Relaxed structures: PdSe2

In PdSe2, one Pd atom in 8 was replaced by Ga, Cd or Bi. All runs used one cell of 24 atoms, in which the atoms and the lattice relaxed.

PdSe2 (Pa-3), relaxed in rVV10+SOC (our DFT code):
{"group": "Pa-3", "cell": {"a": 6.337}, "sites": [["Pd", "4a", 0, 0, 0], ["Se", "8c", 0.1124, 0.6124, 0.8876]]}

Ga substituting for Pd in PdSe2 (Pa-3), 1 in 8, relaxed in r2SCAN (our DFT code):
{"group": "R-3", "cell": {"a": 8.86, "c": 21.667}, "sites": [["Ga", "3a", 0, 0, 0], ["Pd", "3b", 0, 0, 0.5], ["Pd", "9d", 0, 0.5, 0.5], ["Pd", "9e", 0, 0.5, 0], ["Se", "6c", 0, 0, 0.1952], ["Se", "6c", 0, 0, 0.3049], ["Se", "18f", 0.0188, 0.2608, 0.5651], ["Se", "18f", 0.0201, 0.265, 0.066]]}

Ga substituting for Pd in PdSe2 (Pa-3), 1 in 8, relaxed in PBEsol (VASP):
{"group": "R-3", "cell": {"a": 8.752, "c": 21.37}, "sites": [["Ga", "3a", 0, 0, 0], ["Pd", "3b", 0, 0, 0.5], ["Pd", "9d", 0, 0.5, 0.5], ["Pd", "9e", 0, 0.5, 0], ["Se", "6c", 0, 0, 0.1926], ["Se", "6c", 0, 0, 0.307], ["Se", "18f", 0.0137, 0.2574, 0.5645], ["Se", "18f", 0.0143, 0.2635, 0.0656]]}

Ga substituting for Pd in PdSe2 (Pa-3), 1 in 8, relaxed in rVV10+SOC (our DFT code):
{"group": "R-3", "cell": {"a": 9.015, "c": 22.02}, "sites": [["Ga", "3a", 0, 0, 0], ["Pd", "3b", 0, 0, 0.5], ["Pd", "9d", 0, 0.5, 0.5], ["Pd", "9e", 0, 0.5, 0], ["Se", "6c", 0, 0, 0.194], ["Se", "6c", 0, 0, 0.3057], ["Se", "18f", 0.0171, 0.2591, 0.5649], ["Se", "18f", 0.0173, 0.2664, 0.0664]]}

Ga substituting for Pd in PdSe2 (Pa-3), 1 in 8, relaxed in r2SCAN+SOC (our DFT code):
{"group": "R-3", "cell": {"a": 8.861, "c": 21.669}, "sites": [["Ga", "3a", 0, 0, 0], ["Pd", "3b", 0, 0, 0.5], ["Pd", "9d", 0, 0.5, 0.5], ["Pd", "9e", 0, 0.5, 0], ["Se", "6c", 0, 0, 0.1953], ["Se", "6c", 0, 0, 0.3051], ["Se", "18f", 0.0186, 0.2608, 0.5651], ["Se", "18f", 0.02, 0.2649, 0.0659]]}

Cd substituting for Pd in PdSe2 (Pa-3), 1 in 8, relaxed in r2SCAN (our DFT code):
{"group": "R-3", "cell": {"a": 8.923, "c": 21.721}, "sites": [["Cd", "3a", 0, 0, 0], ["Pd", "3b", 0, 0, 0.5], ["Pd", "9d", 0, 0.5, 0.5], ["Pd", "9e", 0, 0.5, 0], ["Se", "6c", 0, 0, 0.1944], ["Se", "6c", 0, 0, 0.3038], ["Se", "18f", 0.0198, 0.2754, 0.0689], ["Se", "18f", 0.02, 0.2583, 0.5655]]}

Cd substituting for Pd in PdSe2 (Pa-3), 1 in 8, relaxed in PBEsol (VASP):
{"group": "R-3", "cell": {"a": 8.797, "c": 21.496}, "sites": [["Cd", "3a", 0, 0, 0], ["Pd", "3b", 0, 0, 0.5], ["Pd", "9d", 0, 0.5, 0.5], ["Pd", "9e", 0, 0.5, 0], ["Se", "6c", 0, 0, 0.1923], ["Se", "6c", 0, 0, 0.306], ["Se", "18f", 0.0145, 0.2556, 0.5649], ["Se", "18f", 0.0158, 0.2738, 0.0686]]}

Cd substituting for Pd in PdSe2 (Pa-3), 1 in 8, relaxed in rVV10+SOC (our DFT code):
{"group": "R-3", "cell": {"a": 9.057, "c": 22.08}, "sites": [["Cd", "3a", 0, 0, 0], ["Pd", "3b", 0, 0, 0.5], ["Pd", "9d", 0, 0.5, 0.5], ["Pd", "9e", 0, 0.5, 0], ["Se", "6c", 0, 0, 0.1934], ["Se", "6c", 0, 0, 0.3049], ["Se", "18f", 0.0176, 0.274, 0.0685], ["Se", "18f", 0.0178, 0.2574, 0.5653]]}

Cd substituting for Pd in PdSe2 (Pa-3), 1 in 8, relaxed in r2SCAN+SOC (our DFT code):
{"group": "R-3", "cell": {"a": 8.921, "c": 21.728}, "sites": [["Cd", "3a", 0, 0, 0], ["Pd", "3b", 0, 0, 0.5], ["Pd", "9d", 0, 0.5, 0.5], ["Pd", "9e", 0, 0.5, 0], ["Se", "6c", 0, 0, 0.1943], ["Se", "6c", 0, 0, 0.3038], ["Se", "18f", 0.0197, 0.2581, 0.5655], ["Se", "18f", 0.0198, 0.2754, 0.0688]]}

Bi substituting for Pd in PdSe2 (Pa-3), 1 in 8, relaxed in r2SCAN (our DFT code):
{"group": "R-3", "cell": {"a": 9.005, "c": 21.857}, "sites": [["Bi", "3a", 0, 0, 0], ["Pd", "3b", 0, 0, 0.5], ["Pd", "9d", 0, 0.5, 0.5], ["Pd", "9e", 0, 0.5, 0], ["Se", "6c", 0, 0, 0.1938], ["Se", "6c", 0, 0, 0.303], ["Se", "18f", 0.0176, 0.2571, 0.5656], ["Se", "18f", 0.0207, 0.2859, 0.0714]]}

Bi substituting for Pd in PdSe2 (Pa-3), 1 in 8, relaxed in PBEsol (VASP):
{"group": "R-3", "cell": {"a": 8.875, "c": 21.67}, "sites": [["Bi", "3a", 0, 0, 0], ["Pd", "3b", 0, 0, 0.5], ["Pd", "9d", 0, 0.5, 0.5], ["Pd", "9e", 0, 0.5, 0], ["Se", "6c", 0, 0, 0.1919], ["Se", "6c", 0, 0, 0.3051], ["Se", "18f", 0.011, 0.254, 0.5649], ["Se", "18f", 0.0173, 0.2855, 0.0716]]}

Bi substituting for Pd in PdSe2 (Pa-3), 1 in 8, relaxed in rVV10+SOC (our DFT code):
{"group": "R-3", "cell": {"a": 9.139, "c": 22.265}, "sites": [["Bi", "3a", 0, 0, 0], ["Pd", "3b", 0, 0, 0.5], ["Pd", "9d", 0, 0.5, 0.5], ["Pd", "9e", 0, 0.5, 0], ["Se", "6c", 0, 0, 0.193], ["Se", "6c", 0, 0, 0.3041], ["Se", "18f", 0.0151, 0.2563, 0.5653], ["Se", "18f", 0.0187, 0.2856, 0.0716]]}

Bi substituting for Pd in PdSe2 (Pa-3), 1 in 8, relaxed in r2SCAN+SOC (our DFT code):
{"group": "R-3", "cell": {"a": 9.012, "c": 21.874}, "sites": [["Bi", "3a", 0, 0, 0], ["Pd", "3b", 0, 0, 0.5], ["Pd", "9d", 0, 0.5, 0.5], ["Pd", "9e", 0, 0.5, 0], ["Se", "6c", 0, 0, 0.1938], ["Se", "6c", 0, 0, 0.303], ["Se", "18f", 0.0181, 0.2571, 0.5656], ["Se", "18f", 0.0206, 0.287, 0.0716]]}
